Relaxed surfaces of La3CuO (Cmcm)

Miller indices refer to the conventional cell with roughly a = 3.8 Å, b = 12.7 Å, c = 10.0 Å. A slab's termination, or an adsorbate's site, needn't be the most stable one. Unless it was free, the lattice is the bulk crystal's, which may come from another functional.

A (010) slab (4 Cu, 12 La and 4 O atoms), relaxed in RPBE:
20
Lattice="3.8883 0 0 0 10.1467 0 0 0 28.518" pbc="T T F"
O 0 5.464 8.344
La 0 7.69 8.908
La 1.944 4.436 9.03
La 1.944 0.791 9.92
Cu 0 2.694 11.068
Cu 1.944 7.512 11.095
La 0 5.449 12.529
La 0 9.409 12.612
La 1.944 2.301 13.492
O 1.944 4.93 14.042
O 1.944 10.003 14.476
La 1.944 7.375 15.026
La 0 4.336 15.906
La 0 0.376 15.989
Cu 1.944 2.439 17.423
Cu 0 7.768 17.45
La 1.944 5.864 18.598
La 1.944 9.509 19.488
La 0 2.616 19.61
O 0 0.391 20.174

A (010) slab with N added as an adsorbate (8 Cu, 24 La, 1 N and 8 O atoms), relaxed in RPBE with the first 28 atoms held:
41
Lattice="7.7767 0 0 0 10.1467 0 0 0 28.518" pbc="T T F"
O 0 5.464 7.094
O 3.888 5.464 7.094
La 0 7.69 7.658
La 3.888 7.69 7.658
La 1.944 4.436 7.78
La 5.833 4.436 7.78
La 1.944 0.791 8.67
La 5.833 0.791 8.67
Cu 0 2.694 9.818
Cu 3.888 2.694 9.818
Cu 1.944 7.512 9.845
Cu 5.833 7.512 9.845
La 0 5.449 11.279
La 3.888 5.449 11.279
La 0 9.409 11.362
La 3.888 9.409 11.362
La 1.944 2.301 12.242
La 5.833 2.301 12.242
O 1.944 4.93 12.792
O 5.833 4.93 12.792
O 1.944 10.003 13.226
O 5.833 10.003 13.226
La 1.944 7.375 13.776
La 5.833 7.375 13.776
La 0 0.376 14.739
La 3.888 0.376 14.739
La 0 4.336 14.656
La 3.888 4.336 14.656
Cu 1.944 2.33 16.126
Cu 5.832 2.5 16.195
Cu 0.045 7.712 16.194
Cu 3.844 7.712 16.194
La 5.832 5.821 17.234
La 1.944 5.711 17.721
La 1.944 9.47 18.217
La 5.832 9.411 18.265
La 0.073 2.584 18.608
La 3.814 2.585 18.609
N 1.943 3.805 18.939
O 3.893 0.245 18.999
O 7.772 0.245 18.998

A (010) slab with N added as an adsorbate (8 Cu, 24 La, 1 N and 8 O atoms), relaxed in RPBE with the first 28 atoms held:
41
Lattice="7.7767 0 0 0 10.1467 0 0 0 28.518" pbc="T T F"
O 0 5.464 7.094
O 3.888 5.464 7.094
La 0 7.69 7.658
La 3.888 7.69 7.658
La 1.944 4.436 7.78
La 5.833 4.436 7.78
La 1.944 0.791 8.67
La 5.833 0.791 8.67
Cu 0 2.694 9.818
Cu 3.888 2.694 9.818
Cu 1.944 7.512 9.845
Cu 5.833 7.512 9.845
La 0 5.449 11.279
La 3.888 5.449 11.279
La 0 9.409 11.362
La 3.888 9.409 11.362
La 1.944 2.301 12.242
La 5.833 2.301 12.242
O 1.944 4.93 12.792
O 5.833 4.93 12.792
O 1.944 10.003 13.226
O 5.833 10.003 13.226
La 1.944 7.375 13.776
La 5.833 7.375 13.776
La 0 0.376 14.739
La 3.888 0.376 14.739
La 0 4.336 14.656
La 3.888 4.336 14.656
Cu 1.948 2.417 16.108
Cu 5.829 2.417 16.108
Cu 0 7.828 16.175
Cu 3.888 7.837 16.161
La 1.884 5.929 17.628
La 5.893 5.929 17.628
N 0 4.97 18.23
La 3.888 2.622 18.268
La 1.942 9.571 18.273
La 5.834 9.571 18.273
La 0 2.678 18.365
O 0 0.286 19.014
O 3.888 0.461 18.962

A (010) slab (8 Cu, 24 La and 8 O atoms), relaxed in RPBE with the first 28 atoms held:
40
Lattice="7.7767 0 0 0 10.1467 0 0 0 28.518" pbc="T T F"
O 0 5.464 7.094
O 3.888 5.464 7.094
La 0 7.69 7.658
La 3.888 7.69 7.658
La 1.944 4.436 7.78
La 5.833 4.436 7.78
La 1.944 0.791 8.67
La 5.833 0.791 8.67
Cu 0 2.694 9.818
Cu 3.888 2.694 9.818
Cu 1.944 7.512 9.845
Cu 5.833 7.512 9.845
La 0 5.449 11.279
La 3.888 5.449 11.279
La 0 9.409 11.362
La 3.888 9.409 11.362
La 1.944 2.301 12.242
La 5.833 2.301 12.242
O 1.944 4.93 12.792
O 5.833 4.93 12.792
O 1.944 10.003 13.226
O 5.833 10.003 13.226
La 1.944 7.375 13.776
La 5.833 7.375 13.776
La 0 0.376 14.739
La 3.888 0.376 14.739
La 0 4.336 14.656
La 3.888 4.336 14.656
Cu 1.944 2.432 16.179
Cu 5.832 2.437 16.18
Cu 0.013 7.777 16.219
Cu 3.876 7.777 16.219
La 1.944 5.88 17.362
La 5.832 5.879 17.356
La 1.944 9.526 18.248
La 5.832 9.52 18.237
La 0.002 2.622 18.36
La 3.885 2.622 18.36
O 3.895 0.4 18.94
O 7.77 0.399 18.939

A (010) slab with H added as an adsorbate (8 Cu, 1 H, 24 La and 8 O atoms), relaxed in RPBE with the first 28 atoms held:
41
Lattice="7.7767 0 0 0 10.1467 0 0 0 28.518" pbc="T T F"
O 0 5.464 7.094
O 3.888 5.464 7.094
La 0 7.69 7.658
La 3.888 7.69 7.658
La 1.944 4.436 7.78
La 5.833 4.436 7.78
La 1.944 0.791 8.67
La 5.833 0.791 8.67
Cu 0 2.694 9.818
Cu 3.888 2.694 9.818
Cu 1.944 7.512 9.845
Cu 5.833 7.512 9.845
La 0 5.449 11.279
La 3.888 5.449 11.279
La 0 9.409 11.362
La 3.888 9.409 11.362
La 1.944 2.301 12.242
La 5.833 2.301 12.242
O 1.944 4.93 12.792
O 5.833 4.93 12.792
O 1.944 10.003 13.226
O 5.833 10.003 13.226
La 1.944 7.375 13.776
La 5.833 7.375 13.776
La 0 0.376 14.739
La 3.888 0.376 14.739
La 0 4.336 14.656
La 3.888 4.336 14.656
Cu 1.944 2.425 16.118
Cu 5.833 2.436 16.187
Cu 0.037 7.781 16.21
Cu 3.852 7.781 16.21
La 5.833 5.906 17.297
La 1.944 5.856 17.5
La 1.944 9.553 18.222
La 5.833 9.57 18.235
La 0.084 2.675 18.374
La 3.804 2.675 18.374
O 0.003 0.435 18.925
O 3.886 0.435 18.925
H 1.944 4.039 19.213

A (010) slab with H added as an adsorbate (8 Cu, 1 H, 24 La and 8 O atoms), relaxed in RPBE with the first 28 atoms held:
41
Lattice="7.7767 0 0 0 10.1467 0 0 0 28.518" pbc="T T F"
O 0 5.464 7.094
O 3.888 5.464 7.094
La 0 7.69 7.658
La 3.888 7.69 7.658
La 1.944 4.436 7.78
La 5.833 4.436 7.78
La 1.944 0.791 8.67
La 5.833 0.791 8.67
Cu 0 2.694 9.818
Cu 3.888 2.694 9.818
Cu 1.944 7.512 9.845
Cu 5.833 7.512 9.845
La 0 5.449 11.279
La 3.888 5.449 11.279
La 0 9.409 11.362
La 3.888 9.409 11.362
La 1.944 2.301 12.242
La 5.833 2.301 12.242
O 1.944 4.93 12.792
O 5.833 4.93 12.792
O 1.944 10.003 13.226
O 5.833 10.003 13.226
La 1.944 7.375 13.776
La 5.833 7.375 13.776
La 0 0.376 14.739
La 3.888 0.376 14.739
La 0 4.336 14.656
La 3.888 4.336 14.656
Cu 1.971 2.45 16.186
Cu 5.805 2.45 16.186
Cu 3.888 7.729 16.209
Cu 0 7.774 16.209
La 1.916 5.837 17.354
La 5.86 5.837 17.354
H 0 7.545 18.025
La 1.935 9.464 18.248
La 5.842 9.464 18.248
La 0 2.585 18.34
La 3.888 2.572 18.408
O 3.888 0.34 18.929
O 0 0.368 18.93

A (010) slab with OH added as an adsorbate (8 Cu, 1 H, 24 La and 9 O atoms), relaxed in RPBE with the first 28 atoms held:
42
Lattice="7.7767 0 0 0 10.1467 0 0 0 28.518" pbc="T T F"
O 0 5.464 7.094
O 3.888 5.464 7.094
La 0 7.69 7.658
La 3.888 7.69 7.658
La 1.944 4.436 7.78
La 5.833 4.436 7.78
La 1.944 0.791 8.67
La 5.833 0.791 8.67
Cu 0 2.694 9.818
Cu 3.888 2.694 9.818
Cu 1.944 7.512 9.845
Cu 5.833 7.512 9.845
La 0 5.449 11.279
La 3.888 5.449 11.279
La 0 9.409 11.362
La 3.888 9.409 11.362
La 1.944 2.301 12.242
La 5.833 2.301 12.242
O 1.944 4.93 12.792
O 5.833 4.93 12.792
O 1.944 10.003 13.226
O 5.833 10.003 13.226
La 1.944 7.375 13.776
La 5.833 7.375 13.776
La 0 0.376 14.739
La 3.888 0.376 14.739
La 0 4.336 14.656
La 3.888 4.336 14.656
Cu 1.944 2.423 16.145
Cu 5.835 2.447 16.181
Cu 0.011 7.786 16.196
Cu 3.877 7.786 16.195
La 5.833 5.885 17.273
La 1.945 5.881 17.462
La 1.945 9.535 18.219
La 5.833 9.516 18.253
La 0.058 2.647 18.41
La 3.83 2.648 18.406
O 3.891 0.406 18.928
O 7.776 0.406 18.93
O 1.945 4.114 19.36
H 1.947 4.521 20.246

A (010) slab with H added as an adsorbate (8 Cu, 1 H, 24 La and 8 O atoms, net moment 0.3 μB), relaxed in r2SCAN with the first 22 atoms held:
41
Lattice="7.7351 0 0 0 9.9274 0 0 0 28.3294" pbc="T T F"
O 0 5.369 7.072
O 3.868 5.369 7.072
La 0 7.579 7.634
La 3.868 7.579 7.634
La 1.934 4.347 7.725
La 5.801 4.347 7.725
La 1.934 0.825 8.6
La 5.801 0.825 8.6
Cu 0 2.63 9.785
Cu 3.868 2.63 9.785
Cu 1.934 7.329 9.775
Cu 5.801 7.329 9.775
La 0 5.327 11.187
La 3.868 5.327 11.187
La 0 9.175 11.279
La 3.868 9.175 11.279
La 1.934 2.237 12.146
La 5.801 2.237 12.146
O 1.934 4.77 12.723
O 5.801 4.77 12.723
O 1.934 9.733 13.106
O 5.801 9.733 13.106
La 1.915 7.195 13.703
La 5.82 7.197 13.702
La 3.868 4.211 14.535
La 7.734 4.188 14.528
La 0 0.369 14.635
La 3.868 0.377 14.627
Cu 3.871 7.564 16.047
Cu 1.886 2.348 16.065
Cu 5.851 2.351 16.064
Cu 7.731 7.584 16.075
La 1.845 5.734 17.318
La 5.888 5.731 17.322
La 3.868 2.567 18.13
La 1.933 9.289 18.079
La 5.802 9.289 18.082
La 0 2.604 18.29
H 0.001 5.023 18.694
O 0 0.337 18.777
O 3.866 0.376 18.751

A (010) slab with H added as an adsorbate (8 Cu, 1 H, 24 La and 8 O atoms, net moment 0.7 μB), relaxed in r2SCAN with the first 22 atoms held:
41
Lattice="7.7351 0 0 0 9.9274 0 0 0 28.3294" pbc="T T F"
O 0 5.369 7.072
O 3.868 5.369 7.072
La 0 7.579 7.634
La 3.868 7.579 7.634
La 1.934 4.347 7.725
La 5.801 4.347 7.725
La 1.934 0.825 8.6
La 5.801 0.825 8.6
Cu 0 2.63 9.785
Cu 3.868 2.63 9.785
Cu 1.934 7.329 9.775
Cu 5.801 7.329 9.775
La 0 5.327 11.187
La 3.868 5.327 11.187
La 0 9.175 11.279
La 3.868 9.175 11.279
La 1.934 2.237 12.146
La 5.801 2.237 12.146
O 1.934 4.77 12.723
O 5.801 4.77 12.723
O 1.934 9.733 13.106
O 5.801 9.733 13.106
La 1.977 7.201 13.692
La 5.758 7.2 13.692
La 0.001 0.336 14.647
La 3.868 0.4 14.61
La 0.003 4.198 14.553
La 3.869 4.206 14.554
Cu 0.003 7.553 16.047
Cu 1.911 2.362 16.068
Cu 5.827 2.362 16.066
Cu 3.872 7.644 16.089
La 1.954 5.769 17.25
La 5.791 5.766 17.249
H 3.872 7.414 17.864
La 1.944 9.296 18.107
La 5.796 9.292 18.11
La 0.003 2.595 18.234
La 3.87 2.598 18.172
O 0.002 0.38 18.764
O 3.871 0.399 18.771

A (010) slab (8 Cu, 24 La and 8 O atoms, net moment 1.2 μB), relaxed in r2SCAN with the first 22 atoms held:
40
Lattice="7.7351 0 0 0 9.9274 0 0 0 28.3294" pbc="T T F"
O 0 5.369 7.072
O 3.868 5.369 7.072
La 0 7.579 7.634
La 3.868 7.579 7.634
La 1.934 4.347 7.725
La 5.801 4.347 7.725
La 1.934 0.825 8.6
La 5.801 0.825 8.6
Cu 0 2.63 9.785
Cu 3.868 2.63 9.785
Cu 1.934 7.329 9.775
Cu 5.801 7.329 9.775
La 0 5.327 11.187
La 3.868 5.327 11.187
La 0 9.175 11.279
La 3.868 9.175 11.279
La 1.934 2.237 12.146
La 5.801 2.237 12.146
O 1.934 4.77 12.723
O 5.801 4.77 12.723
O 1.934 9.733 13.106
O 5.801 9.733 13.106
La 1.931 7.198 13.685
La 5.807 7.2 13.683
La 3.869 4.208 14.548
La 7.734 4.204 14.549
La 0.001 0.366 14.639
La 3.871 0.365 14.638
Cu 3.871 7.589 16.036
Cu 7.716 7.592 16.045
Cu 1.929 2.363 16.053
Cu 5.794 2.361 16.062
La 1.926 5.791 17.215
La 5.793 5.789 17.235
La 1.93 9.301 18.114
La 5.798 9.311 18.092
La 0 2.614 18.198
La 3.85 2.616 18.197
O 3.861 0.407 18.755
O 7.734 0.405 18.756

A (010) slab (4 Cu, 12 La and 4 O atoms, net moment 0.4 μB), relaxed in r2SCAN:
20
Lattice="3.8676 0 0 0 9.9274 0 0 0 28.3294" pbc="T T F"
O 0 9.283 8.315
La 0 7.082 8.892
La 1.934 0.361 9.004
La 1.934 3.885 9.778
Cu 0 2.107 11.021
Cu 1.934 7.436 11.03
La 0 5.517 12.472
La 0 9.356 12.505
La 1.934 2.534 13.39
O 1.934 0 14.165
O 1.934 4.964 14.165
La 1.934 7.393 14.939
La 0 0.571 15.824
La 0 4.41 15.857
Cu 1.934 2.491 17.299
Cu 0 7.82 17.308
La 1.934 6.042 18.551
La 1.934 9.566 19.325
La 0 2.845 19.437
O 0 0.645 20.014

A (010) slab with Cu2La6 beyond the crystal's formula (8 Cu, 24 La and 6 O atoms, net moment 6.5 μB), relaxed in r2SCAN:
38
Lattice="3.8676 0 0 0 19.8548 0 0 0 28.3294" pbc="T T F"
O 0 19.365 8.368
La 0 17.134 8.914
La 1.934 0.511 9.044
La 0 7.256 9.095
La 1.934 10.367 9.357
La 1.934 13.886 9.464
La 1.934 4.1 9.861
Cu 0 12.164 10.894
Cu 1.934 17.436 11.047
Cu 0 2.241 11.081
Cu 1.934 7.381 11.231
La 0 15.389 12.346
La 0 9.356 12.493
La 0 19.357 12.475
La 0 5.472 12.615
La 1.934 12.386 13.327
La 1.934 2.546 13.506
O 1.934 14.879 13.983
O 1.934 0 14.165
O 1.934 9.927 14.165
O 1.934 4.976 14.346
La 1.934 17.309 14.823
La 1.934 7.469 15.002
La 0 14.383 15.714
La 0 10.499 15.837
La 0 0.498 15.854
La 0 4.466 15.983
Cu 1.934 12.474 17.099
Cu 0 17.614 17.248
Cu 1.934 2.419 17.283
Cu 0 7.691 17.436
La 1.934 15.755 18.469
La 1.934 5.968 18.865
La 1.934 9.488 18.973
La 0 12.598 19.235
La 1.934 19.344 19.286
La 0 2.721 19.415
O 0 0.49 19.962

A (010) slab with Cu2La6 beyond the crystal's formula (4 Cu, 12 La and 2 O atoms, net moment 5.5 μB), relaxed in r2SCAN:
18
Lattice="3.8676 0 0 0 9.9274 0 0 0 26.6487" pbc="T T F"
La 0 7.446 8.194
La 1.934 0.693 8.649
La 1.934 4.271 8.649
Cu 0 2.482 10.086
Cu 1.934 7.446 10.325
La 0 5.473 11.647
La 0 9.418 11.647
La 1.934 2.482 12.567
O 1.934 0 13.324
O 1.934 4.964 13.324
La 1.934 7.446 14.082
La 0 0.509 15.001
La 0 4.454 15.001
Cu 1.934 2.482 16.323
Cu 0 7.446 16.563
La 1.934 5.657 18
La 1.934 9.234 18
La 0 2.482 18.454

A (010) slab with O2 beyond the crystal's formula (8 Cu, 24 La and 10 O atoms, net moment 3.4 μB), relaxed in r2SCAN:
42
Lattice="3.8676 0 0 0 19.8548 0 0 0 28.3294" pbc="T T F"
O 0 5.386 8.258
O 0 15.619 8.347
O 0 9.948 8.656
La 1.934 4.391 8.895
La 0 17.825 8.858
La 0 7.637 8.951
La 1.934 14.658 9.099
La 1.934 10.927 9.345
La 1.934 1.014 9.809
Cu 0 2.793 11.035
Cu 1.934 17.382 11.006
Cu 1.934 7.452 11.1
Cu 0 12.768 11.062
La 0 5.515 12.452
La 0 9.369 12.508
La 0 15.49 12.545
La 0 19.261 12.487
La 1.934 2.421 13.365
La 1.934 12.405 13.377
O 1.934 4.95 14.127
O 1.934 0 14.165
O 1.934 9.927 14.165
O 1.934 14.905 14.203
La 1.934 7.449 14.952
La 1.934 17.433 14.964
La 0 0.594 15.842
La 0 4.364 15.784
La 0 10.486 15.822
La 0 14.34 15.878
Cu 1.934 12.402 17.23
Cu 1.934 2.472 17.324
Cu 0 7.086 17.268
Cu 0 17.062 17.295
La 1.934 18.84 18.521
La 1.934 8.928 18.984
La 1.934 5.197 19.231
La 0 12.218 19.378
La 1.934 15.463 19.435
La 0 2.03 19.471
O 0 9.907 19.674
O 0 4.235 19.982
O 0 14.468 20.072

A (010) slab with La8 beyond the crystal's formula (8 Cu, 32 La and 8 O atoms, net moment 1.1 μB), relaxed in r2SCAN:
48
Lattice="3.8676 0 0 0 19.8548 0 0 0 31.5772" pbc="T T F"
La 0 15.54 7.703
La 0 19.438 7.774
La 1.934 12.626 8.406
La 1.934 2.481 8.561
O 1.934 14.993 9.199
O 1.934 0.093 9.296
La 1.934 17.453 10.156
La 1.934 7.454 10.525
La 0 14.36 10.901
La 0 0.663 11.011
La 0 10.783 11.247
La 0 4.201 11.387
Cu 1.934 12.59 12.549
Cu 0 17.434 12.561
Cu 1.934 2.372 12.701
Cu 0 7.38 12.682
La 1.934 15.459 14.012
La 1.934 9.321 14.105
La 1.934 19.303 14.116
La 1.934 5.549 14.263
La 0 12.328 14.918
La 0 2.534 15.08
O 0 14.866 15.585
O 0 0 15.789
O 0 9.927 15.789
O 0 4.988 15.992
La 0 17.321 16.497
La 0 7.526 16.659
La 1.934 14.306 17.314
La 1.934 0.552 17.461
La 1.934 10.534 17.472
La 1.934 4.396 17.565
Cu 0 12.475 18.895
Cu 1.934 17.482 18.876
Cu 0 2.421 19.016
Cu 1.934 7.265 19.029
La 0 15.654 20.19
La 0 9.071 20.33
La 0 19.192 20.566
La 0 5.495 20.676
La 1.934 12.401 21.053
La 1.934 2.402 21.421
O 1.934 19.762 22.281
O 1.934 4.862 22.378
La 1.934 17.374 23.016
La 1.934 7.229 23.171
La 0 0.416 23.804
La 0 4.315 23.874

A (010) slab with La6O2 beyond the crystal's formula (2 Cu, 12 La and 4 O atoms, net moment 1.1 μB), relaxed in r2SCAN:
18
Lattice="3.8676 0 0 0 9.9274 0 0 0 25.2325" pbc="T T F"
La 0 5.483 7.901
La 0 9.408 7.901
La 1.934 2.482 8.615
O 1.934 5 9.347
O 1.934 9.891 9.347
La 1.934 7.446 10.271
La 0 0.636 11.127
La 0 4.328 11.127
Cu 1.934 2.482 12.599
Cu 0 7.446 12.634
La 1.934 5.6 14.105
La 1.934 9.291 14.105
La 0 2.482 14.962
O 0 0.036 15.886
O 0 4.928 15.886
La 0 7.446 16.617
La 1.934 0.52 17.332
La 1.934 4.444 17.332

A (010) slab with La12O2 beyond the crystal's formula (4 Cu, 24 La and 6 O atoms, net moment 4.8 μB), relaxed in r2SCAN:
34
Lattice="3.8676 0 0 0 19.8548 0 0 0 25.2325" pbc="T T F"
La 0 9.394 7.829
La 0 15.464 7.832
La 0 19.384 7.778
La 0 5.569 7.879
La 1.934 2.57 8.54
La 1.934 12.529 8.608
O 1.934 0.019 9.167
O 1.934 5.061 9.312
O 1.934 15.009 9.347
La 1.934 17.458 10.178
La 1.934 7.454 10.375
La 0 0.635 11.017
La 0 4.348 11.112
La 0 14.387 11.073
La 0 10.666 11.394
Cu 1.934 2.471 12.472
Cu 1.934 12.545 12.639
Cu 0 17.237 12.594
Cu 0 7.456 12.761
La 1.934 19.116 13.838
La 1.934 5.579 14.121
La 1.934 9.292 14.216
La 1.934 15.395 14.16
La 0 2.474 14.857
La 0 12.324 15.055
O 0 4.867 15.92
O 0 14.774 15.886
O 0 9.908 16.065
La 0 17.253 16.625
La 0 7.358 16.692
La 1.934 0.533 17.403
La 1.934 4.358 17.354
La 1.934 14.318 17.4
La 1.934 10.398 17.455

A (010) slab with La12O2 beyond the crystal's formula (4 Cu, 24 La and 6 O atoms, net moment 3.4 μB), relaxed in r2SCAN:
34
Lattice="7.7351 0 0 0 9.9274 0 0 0 25.2325" pbc="T T F"
La 3.875 5.64 7.842
La 7.732 5.64 7.841
La 4.009 9.511 7.795
La 7.596 9.512 7.806
La 1.929 2.687 8.552
La 5.812 2.656 8.608
O 1.93 5.168 9.324
O 5.811 5.16 9.338
O 5.807 0.115 9.373
La 1.933 7.6 10.26
La 5.805 7.596 10.283
La 3.864 4.507 11.045
La 0.009 4.482 11.064
La 3.929 0.778 11.197
La 7.674 0.78 11.234
Cu 1.956 2.614 12.565
Cu 5.779 2.639 12.554
Cu 3.89 7.289 12.679
Cu 7.713 7.314 12.668
La 1.995 9.148 13.998
La 5.74 9.149 14.035
La 1.925 5.445 14.169
La 5.805 5.421 14.187
La 3.864 2.331 14.949
La 0.001 2.327 14.973
O 0.004 4.759 15.909
O 3.858 4.767 15.894
O 3.862 9.812 15.859
La 3.857 7.271 16.625
La 0.005 7.241 16.68
La 2.073 0.416 17.427
La 5.66 0.417 17.437
La 1.937 4.287 17.391
La 5.794 4.287 17.391

A (010) slab with La6 beyond the crystal's formula (4 Cu, 18 La and 4 O atoms, net moment 1.2 μB), relaxed in r2SCAN:
26
Lattice="3.8676 0 0 0 9.9274 0 0 0 31.5772" pbc="T T F"
La 0 9.302 7.747
La 0 5.654 7.768
La 1.934 2.678 8.466
O 1.934 5.149 9.268
La 1.934 7.533 10.314
La 0 4.476 10.99
La 0 0.841 11.187
Cu 1.934 2.655 12.562
Cu 0 7.473 12.701
La 1.934 5.539 14.131
La 1.934 9.374 14.14
La 0 2.476 14.984
O 0 0 15.789
O 0 4.964 15.789
La 0 7.451 16.593
La 1.934 0.553 17.437
La 1.934 4.388 17.446
Cu 0 2.454 18.876
Cu 1.934 7.273 19.015
La 0 9.087 20.39
La 0 5.451 20.587
La 1.934 2.395 21.264
O 1.934 4.779 22.309
La 1.934 7.25 23.112
La 0 0.625 23.831
La 0 4.273 23.81

A (010) slab with La12 beyond the crystal's formula (8 Cu, 36 La and 8 O atoms, net moment 5.9 μB), relaxed in r2SCAN:
52
Lattice="7.7351 0 0 3.8676 9.9274 0 0 0 31.5772" pbc="T T F"
La 3.976 0.545 7.75
La 7.627 0.545 7.75
La 3.744 4.349 7.775
La 7.859 4.349 7.775
La 5.801 7.423 8.48
La 9.669 7.412 8.551
O 5.801 0.001 9.309
O 1.934 4.895 9.343
La 5.801 2.438 10.293
La 1.934 2.487 10.321
La 3.817 5.62 11.114
La 7.785 5.62 11.114
La 3.81 9.272 11.095
La 7.793 9.272 11.095
Cu 5.801 7.445 12.586
Cu 9.669 7.451 12.573
Cu 3.87 2.483 12.689
Cu 7.733 2.483 12.689
La 5.801 0.58 14.103
La 1.934 4.385 14.142
La 5.801 4.401 14.137
La 1.934 0.566 14.172
La 3.87 7.443 14.983
La 7.733 7.443 14.983
O 0 0 15.789
O 3.868 0 15.789
O 3.877 4.964 15.789
O 7.726 4.964 15.789
La 3.87 2.485 16.594
La 7.733 2.485 16.594
La 5.801 5.526 17.44
La 9.669 5.542 17.435
La 9.669 9.361 17.405
La 5.801 9.348 17.474
Cu 3.87 7.444 18.889
Cu 7.733 7.444 18.889
Cu 1.934 2.477 19.004
Cu 5.801 2.482 18.991
La 3.81 0.655 20.482
La 7.793 0.655 20.482
La 3.817 4.307 20.463
La 7.785 4.307 20.463
La 9.669 7.44 21.256
La 5.801 7.49 21.284
O 9.669 5.032 22.234
O 5.801 9.926 22.268
La 1.934 2.515 23.027
La 5.801 2.504 23.097
La 3.744 5.579 23.802
La 7.859 5.579 23.802
La 3.976 9.382 23.827
La 7.627 9.382 23.827
